Relaxed point defects in Pt3Ge2 (Pnma)

Each is one defect in a periodic cell, named by the atoms that it adds and removes. Nearby atoms may have rearranged, and its site needn't be the most stable one. Unless it was free, the lattice is the bulk crystal's, which may come from another functional.

One interstitial Ni atom (Ge32NiPt48), relaxed in r2SCAN with the lattice free:
81
Lattice="0.0021 7.5629 6.9921 12.254 0 -6.9884 24.5081 15.1259 -13.9767" pbc="T T T"
Pt 29.505 10.933 -16.667
Ge 30.538 13.248 -16.584
Ge 27.55 11.169 -14.851
Ge 27.51 15.319 -14.845
Ge 30.751 17.03 -14.844
Pt 28.004 13.238 -13.297
Ge 24.62 9.467 -13.091
Pt 25.632 11.801 -13.113
Pt 25.626 14.696 -13.105
Pt 29.55 15.578 -13.128
Pt 29.55 18.482 -13.128
Pt 27.173 17.03 -12.889
Pt 21.847 13.258 -11.599
Pt 23.402 10.919 -11.375
Ge 24.417 13.247 -11.389
Ge 27.605 14.946 -11.368
Pt 23.399 15.584 -11.374
Ge 27.605 19.114 -11.368
Pt 31.731 19.379 -11.364
Pt 31.712 22.262 -11.303
Pt 21.032 9.467 -11.24
Pt 27.144 17.03 -9.805
Pt 17.251 8.001 -9.678
Ge 18.284 5.686 -9.596
Ge 21.498 11.586 -9.646
Pt 25.598 14.684 -9.627
Ge 21.501 14.914 -9.598
Ge 24.584 17.03 -9.635
Pt 25.598 19.376 -9.627
Pt 27.961 20.814 -9.387
Pt 21.064 9.467 -8.37
Ge 18.429 9.467 -8.034
Pt 21.057 17.03 -8.023
Ge 15.256 3.614 -7.856
Ge 15.296 7.765 -7.862
Pt 19.48 11.788 -7.923
Pt 19.501 14.69 -7.868
Pt 23.429 15.585 -7.855
Pt 23.429 18.475 -7.855
Ge 24.445 20.814 -7.851
Pt 21.87 13.237 -7.668
Pt 15.749 5.696 -6.309
Ge 12.355 1.904 -6.099
Pt 13.372 4.238 -6.117
Pt 13.378 7.133 -6.124
Pt 17.318 8.029 -6.131
Pt 17.318 10.905 -6.131
Ge 18.33 13.228 -6.14
Ge 21.421 15.329 -6.127
Ge 21.421 18.731 -6.127
Pt 14.928 9.467 -5.89
Pt 9.593 5.676 -4.61
Pt 11.145 3.35 -4.386
Ge 12.163 5.687 -4.401
Ge 15.383 7.395 -4.375
Pt 11.148 8.015 -4.387
Ge 15.383 11.539 -4.375
Pt 19.477 14.681 -4.376
Ge 18.469 17.03 -4.401
Pt 19.458 11.798 -4.314
Pt 8.793 1.904 -3.899
Pt 14.889 9.467 -2.808
Ge 9.244 7.348 -2.658
Pt 4.996 0.443 -2.567
Pt 4.996 3.365 -2.567
Ge 9.247 4.02 -2.609
Pt 13.34 7.127 -2.644
Ge 12.323 9.467 -2.643
Pt 13.34 11.807 -2.644
Pt 15.707 13.246 -2.398
Pt 7.247 4.244 -0.88
Pt 7.226 7.146 -0.935
Pt 11.167 8.032 -0.858
Pt 11.167 10.902 -0.858
Ge 12.191 13.246 -0.862
Pt 9.616 5.697 -0.68
Ge 6.076 5.706 0.848
Ge 9.197 7.741 0.864
Ni 7.551 9.467 0.86
Ge 9.197 11.193 0.864
Ge 6.155 9.467 2.763
